Relaxed crystal structures

Na2HgO2 (Fddd), relaxed in r2SCAN:
{"group": "Fddd", "origin": 1, "cell": {"a": 7.43, "b": 8.879, "c": 9.663}, "sites": [["Hg", "8a", 0, 0, 0], ["O", "16e", 0.2678, 0, 0], ["Na", "16g", 0, 0, 0.342]]}
